Relaxed structures from a DFT study of Bi on Si's site at the extrinsic stacking fault on (111) in Si (Fd-3m)

They can include metastable forms, forms that only their symmetry keeps from distorting, and reference structures, such as a clean host or a free molecule. Many lattices were held, and may come from another functional. Learned potentials proposed many of the starting structures, and made any amorphous part.

A periodic cell with the fault and a point defect at one site (1 Bi and 239 Si atoms), relaxed in r2SCAN:
240
Lattice="11.54 -6.6626 0 0 13.3252 0 0 0 31.4439" pbc="T T T"
Si 5.771 -3.332 2.338
Si 9.618 -3.332 2.337
Si 0 0 2.338
Si 3.846 0 2.337
Si 7.694 0 2.337
Si 1.923 3.33 2.337
Si 5.77 3.331 2.338
Si 9.618 3.332 2.337
Si 0 6.663 2.338
Si 3.847 6.662 2.337
Si 7.695 6.663 2.337
Si 1.923 9.995 2.337
Si 7.695 -4.442 3.122
Si 1.923 -1.11 3.121
Si 5.77 -1.11 3.118
Si 9.617 -1.111 3.118
Si 0 2.22 3.121
Si 3.846 2.22 3.122
Si 7.695 2.221 3.118
Si 1.924 5.551 3.118
Si 5.771 5.552 3.118
Si 9.618 5.552 3.122
Si 0 8.884 3.122
Si 3.846 8.884 3.118
Si 7.694 -4.442 5.476
Si 1.923 -1.11 5.476
Si 5.769 -1.11 5.471
Si 9.617 -1.112 5.471
Si 0 2.22 5.476
Si 3.847 2.22 5.476
Si 7.695 2.221 5.471
Si 1.924 5.551 5.471
Si 5.772 5.553 5.471
Si 9.617 5.552 5.476
Si 0 8.884 5.476
Si 3.846 8.884 5.471
Si 9.619 -5.553 6.262
Si 3.848 -2.221 6.256
Si 7.691 -2.22 6.253
Si 1.922 1.109 6.261
Si 5.773 1.112 6.253
Si 9.617 1.107 6.253
Si 0.001 4.442 6.256
Si 3.85 4.443 6.253
Si 7.693 4.441 6.256
Si 1.924 7.77 6.253
Si 5.768 7.774 6.253
Si 0.001 11.106 6.261
Si 9.618 -5.553 8.618
Si 3.848 -2.222 8.61
Si 7.688 -2.218 8.605
Si 1.923 1.11 8.617
Si 5.776 1.114 8.605
Si 9.617 1.104 8.605
Si 0 4.443 8.61
Si 3.853 4.445 8.605
Si 7.692 4.441 8.61
Si 1.924 7.767 8.605
Si 5.765 7.776 8.605
Si 0 11.105 8.617
Si 5.77 -3.331 9.396
Si 9.61 -3.326 9.383
Si 0.001 0 9.412
Si 3.855 0.003 9.383
Si 7.694 0 9.394
Si 1.931 3.336 9.383
Si 5.77 3.331 9.396
Si 9.616 3.323 9.383
Si 0 6.662 9.396
Si 3.847 6.663 9.394
Si 7.686 6.666 9.383
Si 1.925 9.985 9.383
Si 9.603 -3.317 11.731
Si 3.866 0.005 11.731
Si 7.694 0 11.748
Si 1.938 3.345 11.731
Si 9.612 3.312 11.731
Si 3.847 6.663 11.748
Si 7.675 6.668 11.731
Si 1.929 9.975 11.731
Si 5.77 -3.331 11.751
Si 0 0 11.78
Si 5.771 3.332 11.751
Si 0 6.662 11.751
Si 7.694 -4.442 12.532
Si 1.956 -1.129 12.488
Si 5.775 -1.111 12.539
Si 9.616 -1.106 12.539
Si 3.846 2.221 12.532
Si 7.69 2.217 12.539
Si 0 2.258 12.488
Si 9.585 5.534 12.488
Si 1.925 5.557 12.539
Si 5.766 5.551 12.539
Si 0 8.885 12.532
Si 3.851 8.88 12.539
Si 2.153 -1.242 14.826
Si 0 2.486 14.826
Si 9.388 5.42 14.826
Si 7.692 -4.441 14.906
Si 5.8 -1.119 14.912
Si 9.609 -1.08 14.912
Si 3.848 2.222 14.906
Si 7.671 2.2 14.912
Si 5.74 5.544 14.912
Si 1.931 5.583 14.912
Si 0 8.882 14.906
Si 3.869 8.862 14.912
Si 5.772 -3.332 15.707
Si 9.58 -3.282 15.714
Bi 0 0 15.7
Si 3.908 0.008 15.714
Si 7.693 0 15.711
Si 5.768 3.33 15.707
Si 9.593 3.275 15.714
Si 1.96 3.381 15.714
Si 0 6.665 15.707
Si 3.847 6.663 15.711
Si 7.633 6.67 15.714
Si 1.948 9.937 15.714
Si 5.776 -3.335 18.06
Si 9.62 -3.322 18.067
Si 3.853 -0.007 18.067
Si 7.693 0 18.063
Si 1.92 3.341 18.067
Si 5.764 3.328 18.06
Si 9.607 3.33 18.067
Si 0 6.67 18.06
Si 3.847 6.663 18.063
Si 7.687 6.655 18.067
Si 1.933 9.993 18.067
Si 0 0 18.324
Si 9.579 -5.53 18.895
Si 3.855 -2.225 18.855
Si 7.693 -2.218 18.854
Si 1.962 1.133 18.895
Si 5.773 1.11 18.854
Si 9.615 1.109 18.854
Si 3.847 4.445 18.854
Si 7.686 4.437 18.855
Si 0 4.451 18.855
Si 1.926 7.772 18.854
Si 5.768 7.772 18.855
Si 0 11.061 18.895
Si 3.847 -2.221 21.23
Si 7.692 -2.219 21.228
Si 5.772 1.111 21.228
Si 9.616 1.108 21.228
Si 0 4.442 21.23
Si 3.848 4.444 21.228
Si 7.694 4.442 21.23
Si 1.924 7.771 21.228
Si 5.768 7.774 21.229
Si 9.601 -5.543 21.261
Si 1.939 1.12 21.261
Si 0 11.086 21.261
Si 5.77 -3.331 22.016
Si 9.614 -3.321 22.028
Si 0 0 22.015
Si 3.857 -0.003 22.028
Si 7.693 0 22.016
Si 1.926 3.342 22.028
Si 5.77 3.331 22.016
Si 9.609 3.324 22.028
Si 0 6.663 22.016
Si 3.847 6.663 22.016
Si 7.683 6.659 22.028
Si 1.932 9.987 22.028
Si 5.771 -3.332 24.37
Si 9.617 -3.326 24.377
Si 0 0 24.37
Si 3.851 -0.003 24.378
Si 7.694 0 24.37
Si 1.924 3.336 24.378
Si 5.769 3.331 24.37
Si 9.613 3.329 24.378
Si 0 6.663 24.37
Si 3.847 6.662 24.37
Si 7.689 6.66 24.378
Si 1.928 9.991 24.378
Si 7.693 -4.442 25.154
Si 1.924 -1.111 25.153
Si 5.774 -1.113 25.156
Si 9.617 -1.107 25.157
Si 0 2.222 25.154
Si 3.847 2.221 25.154
Si 7.69 2.219 25.156
Si 1.923 5.556 25.157
Si 5.767 5.55 25.157
Si 9.616 5.552 25.154
Si 0 8.883 25.154
Si 3.85 8.882 25.157
Si 7.693 -4.442 27.508
Si 1.923 -1.111 27.507
Si 5.772 -1.112 27.51
Si 9.617 -1.108 27.51
Si 0 2.221 27.507
Si 3.847 2.221 27.508
Si 7.692 2.22 27.51
Si 1.924 5.554 27.51
Si 5.768 5.551 27.51
Si 9.617 5.552 27.507
Si 0 8.883 27.508
Si 3.849 8.882 27.51
Si 9.617 -5.552 28.29
Si 3.847 -2.221 28.29
Si 7.695 -2.222 28.292
Si 1.924 1.11 28.289
Si 5.769 1.11 28.292
Si 9.617 1.112 28.292
Si 0 4.442 28.29
Si 3.846 4.441 28.292
Si 7.693 4.441 28.29
Si 1.924 7.774 28.292
Si 5.771 7.772 28.292
Si 0 11.104 28.29
Si 9.617 -5.552 30.644
Si 3.847 -2.221 30.644
Si 7.694 -2.222 30.645
Si 1.923 1.11 30.643
Si 5.77 1.11 30.645
Si 9.617 1.111 30.645
Si 0 4.442 30.644
Si 3.846 4.441 30.645
Si 7.693 4.442 30.644
Si 1.924 7.774 30.645
Si 5.771 7.773 30.645
Si 0 11.104 30.644
Si 5.771 -3.332 31.428
Si 9.618 -3.332 31.428
Si 0 0 31.427
Si 3.846 0 31.427
Si 7.694 0 31.427
Si 1.923 3.331 31.427
Si 5.77 3.331 31.428
Si 9.617 3.332 31.427
Si 0 6.663 31.428
Si 3.847 6.663 31.427
Si 7.694 6.662 31.428
Si 1.923 9.995 31.427

A periodic cell with the fault and a point defect at one site (1 Bi and 239 Si atoms), relaxed in r2SCAN:
240
Lattice="11.54 -6.6626 0 0 13.3252 0 0 0 31.4439" pbc="T T T"
Si 5.77 -3.332 2.337
Si 9.616 -3.331 2.337
Si 0.002 0.001 2.334
Si 3.847 0 2.337
Si 7.692 0.001 2.334
Si 1.923 3.331 2.337
Si 5.77 3.331 2.337
Si 9.618 3.332 2.337
Si 0 6.663 2.337
Si 3.847 6.661 2.334
Si 7.694 6.663 2.337
Si 1.924 9.993 2.337
Si 7.694 -4.442 3.121
Si 1.923 -1.111 3.119
Si 5.771 -1.111 3.118
Si 9.614 -1.109 3.117
Si 0 2.221 3.119
Si 3.847 2.221 3.12
Si 7.694 2.221 3.118
Si 1.924 5.553 3.119
Si 5.77 5.553 3.118
Si 9.619 5.554 3.117
Si 0 8.884 3.121
Si 3.847 8.88 3.116
Si 7.694 -4.442 5.476
Si 11.539 -4.441 5.473
Si 5.77 -1.112 5.473
Si 9.612 -1.108 5.47
Si 3.847 2.221 5.475
Si 7.695 2.221 5.472
Si 1.922 5.553 5.473
Si 5.772 5.553 5.473
Si 9.622 5.555 5.47
Si 0 8.883 5.476
Si 3.847 8.878 5.47
Si 1.923 12.213 5.473
Si 11.534 -2.218 6.246
Si 7.699 4.445 6.246
Si 3.847 11.097 6.246
Si 9.617 -5.552 6.259
Si 7.693 -2.221 6.259
Si 1.922 1.109 6.254
Si 5.772 1.109 6.254
Si 9.616 1.111 6.259
Si 3.847 4.443 6.254
Si 1.923 7.772 6.259
Si 5.77 7.772 6.259
Si 0.001 11.104 6.259
Si 9.618 -5.551 8.615
Si 7.691 -2.221 8.614
Si 11.525 -2.213 8.596
Si 1.92 1.108 8.609
Si 5.774 1.108 8.609
Si 9.616 1.111 8.614
Si 3.847 4.445 8.609
Si 7.708 4.45 8.596
Si 1.923 7.77 8.615
Si 5.771 7.771 8.614
Si 0.002 11.104 8.614
Si 3.847 11.087 8.596
Si 9.614 -3.33 9.396
Si 3.847 -0.019 9.363
Si 7.694 -0.001 9.399
Si 11.537 0.001 9.396
Si 1.908 3.34 9.364
Si 5.786 3.34 9.365
Si 9.619 3.332 9.396
Si 3.847 6.663 9.399
Si 7.696 6.663 9.396
Si 1.924 9.99 9.396
Si 5.77 9.99 9.396
Si 0 13.324 9.399
Si 3.847 -0.047 11.711
Si 1.884 3.354 11.711
Si 5.81 3.353 11.712
Si 9.613 -3.329 11.75
Si 7.696 -0.002 11.754
Si 11.535 0.002 11.75
Si 9.621 3.333 11.75
Si 3.847 6.665 11.754
Si 7.698 6.664 11.75
Si 11.538 6.66 11.754
Si 1.924 9.988 11.75
Si 5.77 9.988 11.75
Si 3.846 2.22 12.274
Si 7.694 -4.443 12.542
Si 11.532 -4.443 12.538
Si 5.775 -1.118 12.537
Si 9.617 -1.111 12.544
Si 7.702 2.219 12.538
Si 1.92 5.559 12.537
Si 5.774 5.559 12.537
Si 9.616 5.551 12.543
Si 0 8.883 12.542
Si 3.847 8.883 12.544
Si 1.919 12.207 12.537
Si 7.694 -4.442 14.915
Si 11.478 -4.449 14.91
Si 5.808 -1.162 14.91
Si 9.614 -1.109 14.916
Bi 3.847 2.22 14.914
Si 7.756 2.214 14.91
Si 1.898 5.609 14.91
Si 5.796 5.608 14.91
Si 9.62 5.553 14.916
Si 0 8.883 14.915
Si 3.847 8.879 14.916
Si 1.886 12.163 14.91
Si 9.586 -3.321 15.715
Si 7.695 -0.001 15.717
Si 11.515 0.021 15.715
Si 9.648 3.341 15.715
Si 3.847 6.664 15.717
Si 7.718 6.684 15.715
Si 11.538 6.661 15.717
Si 1.917 9.961 15.715
Si 5.776 9.961 15.715
Si 3.847 -0.255 15.791
Si 1.703 3.458 15.791
Si 5.99 3.458 15.791
Si 9.613 -3.331 18.069
Si 3.847 -0.027 18.116
Si 7.701 -0.004 18.068
Si 11.537 0.003 18.068
Si 1.901 3.344 18.116
Si 5.794 3.345 18.116
Si 9.621 3.332 18.068
Si 3.847 6.671 18.068
Si 7.697 6.666 18.068
Si 11.533 6.658 18.068
Si 1.922 9.989 18.069
Si 5.772 9.989 18.069
Si 9.616 -5.549 18.857
Si 7.691 -2.223 18.857
Si 11.518 -2.208 18.882
Si 1.914 1.105 18.852
Si 5.779 1.105 18.852
Si 9.618 1.113 18.857
Si 3.847 4.452 18.852
Si 7.716 4.455 18.882
Si 1.92 7.772 18.857
Si 5.774 7.772 18.857
Si 0.003 11.102 18.857
Si 3.847 11.078 18.881
Si 9.619 -5.55 21.23
Si 7.691 -2.221 21.23
Si 11.531 -2.215 21.248
Si 1.923 1.11 21.228
Si 5.771 1.11 21.228
Si 9.615 1.112 21.23
Si 3.847 4.443 21.228
Si 7.703 4.447 21.248
Si 1.922 7.771 21.23
Si 5.771 7.771 21.23
Si 0.003 11.104 21.23
Si 3.847 11.093 21.248
Si 9.611 -3.332 22.023
Si 0 0 22.015
Si 3.847 -0.003 22.013
Si 7.694 -0.001 22.015
Si 11.537 0.006 22.023
Si 1.922 3.332 22.013
Si 5.772 3.332 22.013
Si 9.623 3.331 22.022
Si 3.847 6.663 22.015
Si 7.696 6.668 22.022
Si 1.92 9.989 22.023
Si 5.774 9.989 22.023
Si 5.772 -3.334 24.374
Si 9.614 -3.332 24.374
Si 0.001 0 24.369
Si 3.847 0 24.367
Si 7.693 0 24.369
Si 1.924 3.331 24.367
Si 5.77 3.331 24.367
Si 9.619 3.331 24.373
Si -0.001 6.665 24.374
Si 3.847 6.662 24.369
Si 7.694 6.665 24.373
Si 1.922 9.992 24.374
Si 3.847 2.221 25.15
Si 7.693 2.221 25.15
Si 5.77 5.552 25.15
Si 7.694 -4.442 25.159
Si 1.924 -1.111 25.151
Si 5.77 -1.111 25.151
Si 9.616 -1.11 25.152
Si 0 2.221 25.151
Si 1.923 5.552 25.151
Si 9.618 5.553 25.152
Si 0 8.883 25.159
Si 3.847 8.882 25.152
Si 7.693 -4.442 27.511
Si 1.924 -1.11 27.505
Si 5.77 -1.11 27.505
Si 9.616 -1.11 27.507
Si 0.001 2.221 27.506
Si 3.847 2.221 27.504
Si 7.693 2.221 27.505
Si 1.924 5.552 27.505
Si 5.77 5.552 27.505
Si 9.618 5.553 27.506
Si 0 8.883 27.51
Si 3.847 8.883 27.507
Si 9.618 -5.552 28.289
Si 3.847 -2.221 28.288
Si 7.693 -2.22 28.289
Si 1.924 1.111 28.288
Si 5.77 1.111 28.287
Si 9.616 1.111 28.289
Si 0 4.442 28.289
Si 3.847 4.441 28.287
Si 7.694 4.442 28.288
Si 1.924 7.772 28.289
Si 5.77 7.772 28.289
Si 0.001 11.105 28.289
Si 9.618 -5.552 30.643
Si 3.847 -2.221 30.643
Si 7.693 -2.22 30.643
Si 1.924 1.111 30.642
Si 5.769 1.111 30.642
Si 9.616 1.111 30.643
Si 0 4.442 30.644
Si 3.847 4.441 30.642
Si 7.694 4.442 30.643
Si 1.924 7.773 30.643
Si 5.77 7.773 30.643
Si 0.001 11.105 30.643
Si 5.77 -3.332 31.426
Si 9.617 -3.331 31.426
Si 0.001 0.001 31.425
Si 3.847 0 31.426
Si 7.693 0.001 31.425
Si 1.924 3.331 31.426
Si 5.77 3.331 31.426
Si 9.617 3.332 31.426
Si 0 6.663 31.426
Si 3.847 6.661 31.425
Si 7.694 6.663 31.426
Si 1.924 9.994 31.426

A periodic cell with the fault and a point defect at one site (1 Bi and 239 Si atoms), relaxed in r2SCAN:
240
Lattice="11.54 -6.6626 0 0 13.3252 0 0 0 31.4439" pbc="T T T"
Si 5.77 -3.332 2.336
Si 9.616 -3.332 2.335
Si 0.002 0.001 2.33
Si 3.847 0 2.336
Si 7.691 0.001 2.33
Si 1.923 3.331 2.336
Si 5.77 3.33 2.337
Si 9.617 3.331 2.336
Si -0.001 6.662 2.336
Si 3.847 6.659 2.33
Si 7.693 6.662 2.336
Si 1.923 9.993 2.335
Si 7.693 -4.442 3.119
Si 1.923 -1.11 3.117
Si 5.77 -1.11 3.117
Si 9.612 -1.109 3.112
Si 0 2.22 3.117
Si 3.846 2.22 3.121
Si 7.693 2.22 3.118
Si 1.924 5.552 3.117
Si 5.769 5.552 3.118
Si 9.621 5.554 3.113
Si 0 8.883 3.119
Si 3.846 8.878 3.112
Si 7.693 -4.443 5.473
Si 5.77 -1.112 5.472
Si 9.608 -1.106 5.464
Si -0.001 2.221 5.472
Si 3.847 2.22 5.477
Si 7.694 2.221 5.472
Si 1.922 5.552 5.472
Si 5.771 5.552 5.472
Si 9.625 5.556 5.464
Si 0 8.883 5.473
Si 3.847 8.873 5.464
Si 1.923 12.213 5.472
Si 11.53 -2.215 6.238
Si 7.704 4.447 6.238
Si 3.847 11.092 6.237
Si 9.617 -5.551 6.256
Si 7.692 -2.222 6.256
Si 1.923 1.11 6.257
Si 5.77 1.11 6.258
Si 9.616 1.111 6.256
Si 3.847 4.441 6.257
Si 1.922 7.771 6.256
Si 5.771 7.771 6.256
Si 0.002 11.103 6.256
Si 9.616 -5.55 8.611
Si 7.691 -2.223 8.611
Si 11.517 -2.208 8.586
Si 1.915 1.105 8.615
Si 5.779 1.105 8.615
Si 9.617 1.113 8.611
Si 3.847 4.452 8.614
Si 7.716 4.455 8.586
Si 1.921 7.772 8.611
Si 5.773 7.772 8.611
Si 0.002 11.102 8.611
Si 3.847 11.077 8.586
Si 3.847 -0.028 9.347
Si 1.9 3.345 9.347
Si 5.794 3.345 9.347
Si 9.613 -3.331 9.396
Si 7.7 -0.005 9.398
Si 11.537 0.003 9.396
Si 9.621 3.332 9.396
Si 3.847 6.67 9.398
Si 7.696 6.665 9.396
Si 11.533 6.658 9.398
Si 1.922 9.989 9.396
Si 5.771 9.989 9.396
Si 3.847 -0.257 11.674
Si 1.701 3.46 11.674
Si 5.992 3.46 11.673
Si 9.585 -3.321 11.751
Si 7.695 -0.001 11.75
Si 11.515 0.022 11.751
Si 9.649 3.342 11.751
Si 3.847 6.664 11.75
Si 7.718 6.684 11.751
Si 11.539 6.662 11.75
Si 1.917 9.961 11.751
Si 5.776 9.961 11.751
Si 9.614 -1.109 12.549
Bi 3.847 2.222 12.546
Si 9.62 5.554 12.549
Si 3.847 8.88 12.549
Si 7.693 -4.442 12.551
Si 11.477 -4.449 12.555
Si 5.807 -1.161 12.556
Si 7.756 2.214 12.555
Si 1.898 5.61 12.556
Si 5.795 5.61 12.555
Si 0 8.883 12.551
Si 1.886 12.164 12.555
Si 7.694 -4.442 14.924
Si 11.532 -4.443 14.928
Si 5.775 -1.118 14.928
Si 9.617 -1.111 14.922
Si 7.702 2.22 14.928
Si 1.92 5.56 14.928
Si 5.773 5.56 14.928
Si 9.616 5.552 14.922
Si 0 8.884 14.924
Si 3.847 8.884 14.922
Si 1.918 12.208 14.928
Si 3.847 2.221 15.186
Si 9.613 -3.329 15.715
Si 7.696 -0.002 15.712
Si 11.535 0.003 15.716
Si 9.621 3.334 15.715
Si 3.847 6.666 15.712
Si 7.698 6.665 15.716
Si 11.537 6.661 15.712
Si 1.924 9.989 15.715
Si 5.77 9.988 15.716
Si 3.847 -0.045 15.752
Si 1.884 3.354 15.752
Si 5.809 3.354 15.751
Si 9.614 -3.33 18.068
Si 3.847 -0.019 18.097
Si 7.694 -0.001 18.065
Si 11.537 0.001 18.068
Si 1.907 3.34 18.097
Si 5.786 3.34 18.096
Si 9.619 3.332 18.068
Si 3.847 6.663 18.065
Si 7.696 6.664 18.068
Si 1.923 9.99 18.068
Si 5.77 9.99 18.068
Si -0.001 13.324 18.065
Si 9.617 -5.551 18.853
Si 7.691 -2.222 18.853
Si 11.525 -2.213 18.87
Si 1.92 1.108 18.856
Si 5.773 1.109 18.856
Si 9.616 1.112 18.853
Si 3.847 4.444 18.856
Si 7.708 4.45 18.87
Si 1.922 7.771 18.853
Si 5.771 7.771 18.853
Si 0.002 11.104 18.852
Si 3.847 11.087 18.87
Si 9.617 -5.552 21.227
Si 7.692 -2.221 21.227
Si 11.534 -2.219 21.238
Si 1.922 1.109 21.23
Si 5.771 1.109 21.229
Si 9.616 1.11 21.227
Si 3.846 4.442 21.229
Si 7.699 4.444 21.238
Si 1.923 7.771 21.227
Si 5.77 7.771 21.227
Si 0.001 11.104 21.226
Si 3.846 11.097 21.238
Si 9.613 -3.332 22.017
Si 3.846 -0.002 22.014
Si 7.694 -0.001 22.015
Si 11.538 0.002 22.017
Si 1.922 3.331 22.014
Si 5.771 3.331 22.014
Si 9.62 3.33 22.017
Si 3.846 6.663 22.015
Si 7.695 6.665 22.017
Si 11.539 6.661 22.015
Si 1.921 9.99 22.017
Si 5.772 9.99 22.017
Si 9.615 -3.333 24.369
Si 0 -0.001 24.367
Si 3.847 -0.001 24.367
Si 7.693 -0.001 24.368
Si 1.923 3.33 24.367
Si 5.77 3.331 24.367
Si 9.618 3.33 24.369
Si 0 6.663 24.369
Si 3.847 6.662 24.368
Si 7.694 6.663 24.369
Si 1.922 9.992 24.369
Si 5.771 9.992 24.369
Si 5.77 -1.112 25.149
Si 9.616 -1.111 25.15
Si 0 2.22 25.149
Si 3.847 2.22 25.149
Si 7.694 2.22 25.15
Si 1.923 5.551 25.149
Si 5.77 5.551 25.15
Si 1.923 12.213 25.149
Si 7.693 -4.443 25.153
Si 9.617 5.551 25.15
Si 0 8.882 25.153
Si 3.846 8.883 25.15
Si 7.693 -4.443 27.506
Si 1.923 -1.111 27.504
Si 5.77 -1.111 27.504
Si 9.616 -1.111 27.504
Si 0 2.22 27.504
Si 3.847 2.22 27.502
Si 7.693 2.22 27.504
Si 1.923 5.551 27.504
Si 5.77 5.551 27.504
Si 9.617 5.551 27.505
Si 0 8.883 27.506
Si 3.847 8.883 27.504
Si 9.617 -5.553 28.287
Si 3.847 -2.222 28.287
Si 7.693 -2.222 28.287
Si 1.924 1.11 28.286
Si 5.769 1.11 28.286
Si 9.616 1.11 28.287
Si 0 4.441 28.287
Si 3.847 4.44 28.286
Si 7.693 4.441 28.287
Si 1.923 7.772 28.287
Si 5.77 7.772 28.287
Si 0 11.104 28.287
Si 9.617 -5.553 30.641
Si 3.847 -2.221 30.642
Si 7.693 -2.221 30.641
Si 1.924 1.111 30.64
Si 5.769 1.11 30.64
Si 9.616 1.11 30.641
Si 0 4.441 30.642
Si 3.847 4.44 30.64
Si 7.693 4.441 30.642
Si 1.923 7.772 30.641
Si 5.77 7.772 30.641
Si 0 11.104 30.641
Si 5.77 -3.332 31.425
Si 9.616 -3.332 31.425
Si 0.001 0 31.421
Si 3.847 0 31.425
Si 7.692 0 31.421
Si 1.924 3.331 31.425
Si 5.769 3.33 31.426
Si 9.617 3.331 31.425
Si 0 6.662 31.425
Si 3.846 6.661 31.421
Si 7.693 6.662 31.425
Si 1.923 9.993 31.425

A periodic cell with the fault and a point defect at one site (1 Bi and 239 Si atoms), relaxed in r2SCAN:
240
Lattice="11.54 -6.6626 0 0 13.3252 0 0 0 31.4439" pbc="T T T"
Si 5.765 -3.329 2.327
Si 9.616 -3.33 2.331
Si 0 0 2.336
Si 3.848 0 2.332
Si 7.693 0 2.334
Si 1.924 3.332 2.332
Si 5.775 3.334 2.327
Si 9.616 3.33 2.332
Si 0 6.657 2.327
Si 3.847 6.662 2.334
Si 7.692 6.662 2.332
Si 1.924 9.992 2.332
Si 7.687 -4.438 3.104
Si 1.925 -1.112 3.116
Si 5.77 -1.111 3.118
Si 9.617 -1.111 3.117
Si 0 2.222 3.116
Si 3.853 2.224 3.104
Si 7.693 2.221 3.117
Si 1.923 5.552 3.117
Si 5.77 5.552 3.118
Si 9.615 5.551 3.115
Si 0 8.876 3.104
Si 3.847 8.883 3.118
Si 7.679 -4.434 5.452
Si 1.927 -1.113 5.471
Si 5.77 -1.111 5.473
Si 9.617 -1.111 5.473
Si 0 2.224 5.471
Si 3.861 2.229 5.452
Si 7.694 2.22 5.473
Si 9.613 5.55 5.47
Si 1.924 5.552 5.473
Si 5.77 5.552 5.473
Si 0 8.866 5.452
Si 3.846 8.883 5.473
Si 9.6 -5.543 6.225
Si 1.94 1.119 6.226
Si 0 11.085 6.225
Si 3.849 -2.223 6.258
Si 7.693 -2.221 6.255
Si 5.771 1.111 6.255
Si 9.617 1.109 6.255
Si 0 4.444 6.258
Si 3.848 4.442 6.255
Si 7.691 4.44 6.258
Si 1.923 7.771 6.255
Si 5.769 7.773 6.255
Si 9.577 -5.53 8.571
Si 3.854 -2.226 8.613
Si 7.692 -2.22 8.611
Si 1.963 1.133 8.572
Si 5.773 1.11 8.611
Si 9.617 1.108 8.611
Si 0 4.449 8.613
Si 3.848 4.442 8.611
Si 7.687 4.437 8.613
Si 1.924 7.77 8.611
Si 5.768 7.773 8.611
Si 0 11.058 8.572
Si 0 -0.001 9.123
Si 5.776 -3.335 9.404
Si 9.619 -3.323 9.398
Si 3.854 -0.006 9.398
Si 7.694 -0.001 9.398
Si 1.922 3.339 9.398
Si 5.765 3.328 9.404
Si 9.609 3.328 9.398
Si 0 6.668 9.404
Si 3.847 6.662 9.398
Si 7.687 6.656 9.398
Si 1.932 9.99 9.398
Si 5.772 -3.333 11.759
Si 9.58 -3.284 11.753
Bi 0 -0.001 11.756
Si 3.907 0.007 11.753
Si 7.693 -0.001 11.752
Si 5.768 3.33 11.759
Si 9.593 3.275 11.753
Si 1.96 3.38 11.753
Si 0 6.664 11.759
Si 3.847 6.662 11.752
Si 7.634 6.669 11.753
Si 1.947 9.938 11.753
Si 7.692 -4.442 12.56
Si 2.151 -1.243 12.64
Si 5.799 -1.119 12.553
Si 9.609 -1.081 12.553
Si 3.848 2.221 12.559
Si 7.671 2.198 12.553
Si 0 2.484 12.64
Si 9.389 5.419 12.64
Si 5.741 5.544 12.553
Si 1.932 5.582 12.553
Si 0 8.882 12.56
Si 3.868 8.861 12.553
Si 7.694 -4.443 14.933
Si 5.775 -1.112 14.926
Si 9.615 -1.106 14.926
Si 3.846 2.22 14.932
Si 7.69 2.216 14.926
Si 1.925 5.557 14.926
Si 5.765 5.55 14.926
Si 0 8.884 14.933
Si 3.85 8.879 14.926
Si 1.954 -1.128 14.977
Si 0 2.255 14.977
Si 9.586 5.534 14.977
Si 5.769 -3.331 15.715
Si 9.603 -3.318 15.733
Si 0 -0.001 15.688
Si 3.865 0.004 15.733
Si 7.693 -0.001 15.718
Si 1.937 3.344 15.732
Si 5.771 3.331 15.714
Si 9.611 3.312 15.733
Si 0 6.661 15.714
Si 3.847 6.662 15.718
Si 7.674 6.667 15.733
Si 1.929 9.975 15.733
Si 5.769 -3.332 18.068
Si 9.61 -3.326 18.079
Si 0 0 18.053
Si 3.855 0.002 18.079
Si 7.693 -0.001 18.07
Si 1.93 3.336 18.079
Si 5.771 3.331 18.067
Si 9.615 3.322 18.079
Si 0 6.661 18.067
Si 3.847 6.662 18.07
Si 7.685 6.665 18.08
Si 1.925 9.985 18.079
Si 9.617 -5.553 18.849
Si 1.923 1.11 18.849
Si 0 11.104 18.849
Si 3.847 -2.222 18.856
Si 7.688 -2.218 18.861
Si 5.776 1.113 18.861
Si 9.617 1.103 18.861
Si 0 4.442 18.856
Si 3.852 4.444 18.861
Si 7.692 4.44 18.856
Si 1.923 7.766 18.861
Si 5.764 7.776 18.861
Si 9.618 -5.553 21.223
Si 3.847 -2.222 21.229
Si 7.691 -2.22 21.232
Si 1.922 1.109 21.223
Si 5.772 1.111 21.232
Si 9.617 1.107 21.232
Si 0 4.441 21.229
Si 3.849 4.442 21.232
Si 7.693 4.441 21.229
Si 1.923 7.77 21.232
Si 5.768 7.774 21.232
Si 0 11.105 21.223
Si 5.769 -3.331 22.018
Si 9.616 -3.332 22.013
Si 0 -0.001 22.012
Si 3.847 0 22.012
Si 7.693 -0.001 22.019
Si 1.924 3.33 22.013
Si 5.771 3.331 22.018
Si 9.618 3.33 22.013
Si 0 6.661 22.018
Si 3.847 6.662 22.019
Si 7.694 6.663 22.013
Si 1.923 9.993 22.012
Si 5.769 -3.331 24.369
Si 9.617 -3.333 24.366
Si 0 0 24.365
Si 3.846 0 24.365
Si 7.694 0 24.37
Si 1.924 3.33 24.365
Si 5.771 3.331 24.369
Si 9.618 3.331 24.365
Si 0 6.661 24.369
Si 3.847 6.662 24.37
Si 7.694 6.663 24.365
Si 1.922 9.994 24.365
Si 7.693 -4.442 25.149
Si 1.923 -1.111 25.147
Si 5.769 -1.11 25.149
Si 9.616 -1.112 25.15
Si 0 2.22 25.147
Si 3.847 2.22 25.149
Si 7.695 2.221 25.15
Si 1.924 5.55 25.149
Si 5.771 5.553 25.15
Si 9.617 5.552 25.147
Si 0 8.883 25.149
Si 3.846 8.883 25.149
Si 7.694 -4.442 27.503
Si 1.922 -1.11 27.501
Si 5.769 -1.11 27.503
Si 9.617 -1.112 27.503
Si 0 2.219 27.501
Si 3.847 2.221 27.503
Si 7.694 2.221 27.503
Si 1.924 5.551 27.503
Si 5.771 5.552 27.503
Si 9.618 5.552 27.501
Si 0 8.883 27.503
Si 3.846 8.883 27.503
Si 9.617 -5.553 28.285
Si 3.845 -2.22 28.283
Si 7.693 -2.221 28.285
Si 1.923 1.11 28.285
Si 5.771 1.111 28.285
Si 9.617 1.109 28.286
Si 0 4.44 28.283
Si 3.848 4.441 28.285
Si 7.695 4.442 28.283
Si 1.923 7.772 28.285
Si 5.77 7.773 28.285
Si 0 11.104 28.286
Si 9.617 -5.553 30.64
Si 3.845 -2.22 30.635
Si 7.693 -2.221 30.639
Si 1.923 1.11 30.64
Si 5.771 1.111 30.639
Si 9.617 1.109 30.639
Si 0 4.439 30.635
Si 3.847 4.442 30.639
Si 7.695 4.443 30.635
Si 1.923 7.772 30.639
Si 5.77 7.773 30.639
Si 0 11.104 30.64
Si 5.767 -3.33 31.418
Si 9.617 -3.331 31.421
Si 0 0 31.425
Si 3.847 0 31.422
Si 7.693 0 31.424
Si 1.923 3.331 31.422
Si 5.773 3.333 31.418
Si 9.616 3.331 31.422
Si 0 6.659 31.418
Si 3.847 6.662 31.424
Si 7.693 6.662 31.421
Si 1.924 9.994 31.422
